Relaxed structures: Fm-3m NaCl(100) on R-3m NaScO2(10-14)

5 cells of NaCl(100) on 4 of NaScO2(10-14), with [031] along [4-40-1]; the film is strained by +4.3% and +1.7% in the plane and −1.0% along its normal. The learned potential PET-MAD placed the film on the substrate, for up to three pairs of terminations. DFT then relaxed up to 6 Å on each side of the interface, with the rest of the substrate held and the rest of the film rigid, and the same atoms of each slab alone.

The interface (35 Cl, 67 Na, 64 O and 32 Sc atoms), relaxed in r2SCAN+rVV10:
198
Lattice="6.31 6.4756 0 -6.31 6.4756 0 0 0 50.4" pbc="T T F"
Na -1.577 2.211 7.535
Na 1.578 2.211 7.535
Na -1.577 8.687 7.535
Na 1.578 8.687 7.535
O -3.157 4.053 7.572
O -0.002 4.053 7.572
O 3.153 4.053 7.572
O -0.002 10.529 7.572
O 0.001 0.351 7.793
Sc -4.734 5.35 7.765
Sc -1.579 5.35 7.765
Sc 1.576 5.35 7.765
Sc 4.731 5.35 7.765
O -3.154 6.827 7.793
O 0.001 6.827 7.793
O 3.156 6.827 7.793
O -4.733 5.541 9.79
O -1.578 5.541 9.79
O 1.577 5.541 9.79
O 4.732 5.541 9.79
Sc -0.001 0.523 9.884
Na -3.156 3.714 9.922
Na -0.001 3.714 9.922
Na 3.154 3.714 9.922
Sc -3.156 6.999 9.884
Sc -0.001 6.999 9.884
Sc 3.154 6.999 9.884
Na -0.001 10.19 9.922
O -1.577 1.916 10.042
O 1.578 1.916 10.042
O -1.577 8.392 10.042
O 1.578 8.392 10.042
O 0 0.598 12.027
O -3.155 7.073 12.027
O 0 7.073 12.027
O 3.155 7.073 12.027
Sc -1.577 2.028 12.155
Sc 1.577 2.028 12.155
Na -4.732 5.265 12.155
Na -1.577 5.265 12.155
Na 1.577 5.265 12.155
Na 4.732 5.265 12.155
Sc -1.577 8.503 12.155
Sc 1.577 8.503 12.155
O -3.155 3.458 12.284
O 0 3.458 12.284
O 3.155 3.458 12.284
O 0 9.933 12.284
O -1.577 2.135 14.286
O 1.577 2.135 14.286
O -1.578 8.61 14.286
O 1.578 8.61 14.286
Na 0 0.327 14.414
Sc -3.155 3.565 14.414
Sc 0 3.565 14.414
Sc 3.155 3.565 14.414
Na -3.155 6.803 14.414
Na 0 6.803 14.414
Na 3.155 6.803 14.414
Sc 0 10.04 14.414
O -4.732 4.995 14.543
O -1.577 4.995 14.543
O 1.577 4.995 14.543
O 4.732 4.995 14.543
O -3.155 3.672 16.545
O 0 3.672 16.545
O 3.155 3.672 16.545
O 0 10.147 16.545
Na -1.578 1.864 16.673
Na 1.577 1.864 16.673
Sc -4.732 5.102 16.673
Sc -1.577 5.102 16.673
Sc 1.577 5.102 16.673
Sc 4.732 5.102 16.673
Na -1.578 8.34 16.673
Na 1.578 8.34 16.673
O 0 0.056 16.802
O -3.155 6.532 16.802
O 0 6.532 16.802
O 3.155 6.532 16.802
O -4.732 5.209 18.804
O -1.578 5.209 18.804
O 1.578 5.209 18.804
O 4.732 5.209 18.804
Sc -0.004 0.169 18.933
Na -3.144 3.394 18.933
Na 3.145 3.384 18.941
Sc -3.16 6.636 18.926
Sc 0.004 6.627 18.924
Sc 3.161 6.636 18.927
Na 0 9.86 18.909
Na 0 3.394 18.955
O -1.578 8.045 19.056
O 1.589 8.049 19.06
O -4.741 8.055 19.086
O 4.732 8.059 19.087
O -0.022 0.265 21.06
Na -4.73 4.948 21.11
Na 4.701 4.922 21.149
O -3.152 6.728 21.052
O 0.024 6.724 21.055
O 3.156 6.733 21.069
Sc -1.575 1.674 21.241
Sc 1.56 1.651 21.244
Na -1.544 4.944 21.215
Na 1.584 4.915 21.237
Sc -1.579 8.111 21.183
Sc 1.598 8.128 21.182
O 0.002 9.58 21.224
O 3.18 9.611 21.306
O 0.001 3.12 21.413
O -3.176 9.558 21.352
O -1.513 8.255 23.248
Sc 0.016 9.779 23.212
O 1.546 1.742 23.335
Sc -3.191 3.348 23.334
O 1.601 8.343 23.271
O -1.633 1.83 23.353
Sc -3.11 9.654 23.408
O 1.545 11.125 23.38
Sc -0.005 3.238 23.498
Na 6.227 6.394 23.49
Na -3.171 6.455 23.487
O -1.587 11.007 23.468
Na 3.181 6.407 23.554
Na 0.082 6.505 23.59
O -1.568 4.635 23.698
O 1.633 4.508 23.774
Na -1.503 5.355 26.091
Na 2.107 4.541 26.188
Cl -2.862 8.457 26.219
Cl -0.212 2.939 26.33
Cl 0.872 7.018 26.345
Cl -4.008 4.217 26.414
Cl 4.847 5.798 26.41
Na -5.197 6.971 26.426
Na 3.553 8.199 26.45
Na -0.361 9.629 26.527
Cl -1.536 5.672 29.036
Na -0.248 3.098 29.108
Na -4.02 4.368 29.133
Cl 2.25 4.404 29.069
Na 4.773 5.7 29.127
Cl -5.276 6.97 29.134
Na 0.967 6.957 29.094
Na -2.794 8.289 29.058
Cl 3.524 8.262 29.157
Cl -0.279 9.575 29.173
Cl -0.263 3.092 31.871
Cl -4.049 4.387 31.871
Na 2.261 4.387 31.871
Na -1.525 5.682 31.871
Cl 4.785 5.682 31.871
Na -5.311 6.977 31.871
Cl 0.999 6.977 31.871
Cl -2.787 8.272 31.871
Na 3.523 8.272 31.871
Na -0.263 9.568 31.871
Na -0.263 3.092 34.619
Na -4.049 4.387 34.619
Cl 2.261 4.387 34.619
Cl -1.525 5.682 34.619
Na 4.785 5.682 34.619
Cl -5.311 6.977 34.619
Na 0.999 6.977 34.619
Na -2.787 8.272 34.619
Cl 3.523 8.272 34.619
Cl -0.263 9.568 34.619
Cl -0.263 3.092 37.366
Cl -4.049 4.387 37.366
Na 2.261 4.387 37.366
Na -1.525 5.682 37.366
Cl 4.785 5.682 37.366
Na -5.311 6.977 37.366
Cl 0.999 6.977 37.366
Cl -2.787 8.272 37.366
Na 3.523 8.272 37.366
Na -0.263 9.568 37.366
Na -0.252 3.099 40.136
Na -4.038 4.394 40.136
Cl 2.261 4.387 40.105
Cl -1.525 5.682 40.105
Na 4.796 5.689 40.136
Cl -5.311 6.977 40.105
Na 1.01 6.984 40.136
Na -2.776 8.279 40.136
Cl 3.523 8.272 40.105
Cl -0.263 9.568 40.105
Na 2.263 4.388 42.814
Na -1.523 5.683 42.814
Na -5.309 6.978 42.814
Na 3.525 8.273 42.814
Na -0.261 9.569 42.814
Cl -0.262 3.091 42.915
Cl -4.048 4.386 42.915
Cl 4.786 5.681 42.915
Cl 1 6.976 42.915
Cl -2.786 8.271 42.915

The strained slab of Fm-3m NaCl(100) alone (35 Cl and 35 Na atoms), relaxed in r2SCAN+rVV10:
70
Lattice="6.31 6.4756 0 -6.31 6.4756 0 0 0 30.24" pbc="T T F"
Cl -0.25 3.1 6.824
Cl -4.042 4.391 6.83
Cl 4.798 5.687 6.83
Cl 1.014 6.986 6.832
Cl -2.777 8.274 6.827
Na 2.273 4.393 6.928
Na -1.516 5.684 6.926
Na -5.3 6.982 6.927
Na 3.533 8.277 6.927
Na -0.251 9.57 6.936
Na -0.253 3.093 9.592
Na -4.042 4.396 9.602
Cl 2.271 4.392 9.634
Cl -1.52 5.688 9.632
Na 4.793 5.689 9.602
Cl -5.296 6.99 9.634
Na 1.008 6.981 9.601
Na -2.786 8.275 9.599
Cl 3.538 8.275 9.635
Cl -0.252 9.575 9.636
Cl -0.253 3.098 12.372
Cl -4.039 4.394 12.372
Na 2.271 4.394 12.372
Na -1.515 5.689 12.372
Cl 4.795 5.689 12.372
Na -5.301 6.984 12.372
Cl 1.009 6.984 12.372
Cl -2.777 8.279 12.372
Na 3.533 8.279 12.372
Na -0.253 9.574 12.372
Na -0.253 3.098 15.12
Na -4.039 4.394 15.12
Cl 2.271 4.394 15.12
Cl -1.515 5.689 15.12
Na 4.795 5.689 15.12
Cl -5.301 6.984 15.12
Na 1.009 6.984 15.12
Na -2.777 8.279 15.12
Cl 3.533 8.279 15.12
Cl -0.253 9.574 15.12
Cl -0.253 3.098 17.868
Cl -4.039 4.394 17.868
Na 2.271 4.394 17.868
Na -1.515 5.689 17.868
Cl 4.795 5.689 17.868
Na -5.301 6.984 17.868
Cl 1.009 6.984 17.868
Cl -2.777 8.279 17.868
Na 3.533 8.279 17.868
Na -0.253 9.574 17.868
Na -0.242 3.105 20.637
Na -4.028 4.4 20.637
Cl 2.271 4.394 20.606
Cl -1.515 5.689 20.606
Na 4.806 5.696 20.637
Cl -5.301 6.984 20.606
Na 1.02 6.991 20.637
Na -2.766 8.286 20.637
Cl 3.533 8.279 20.606
Cl -0.253 9.574 20.606
Na 2.273 4.395 23.316
Na -1.513 5.69 23.316
Na -5.299 6.985 23.316
Na 3.535 8.28 23.316
Na -0.251 9.575 23.316
Cl -0.252 3.097 23.417
Cl -4.038 4.392 23.417
Cl 4.796 5.688 23.417
Cl 1.01 6.983 23.417
Cl -2.776 8.278 23.417
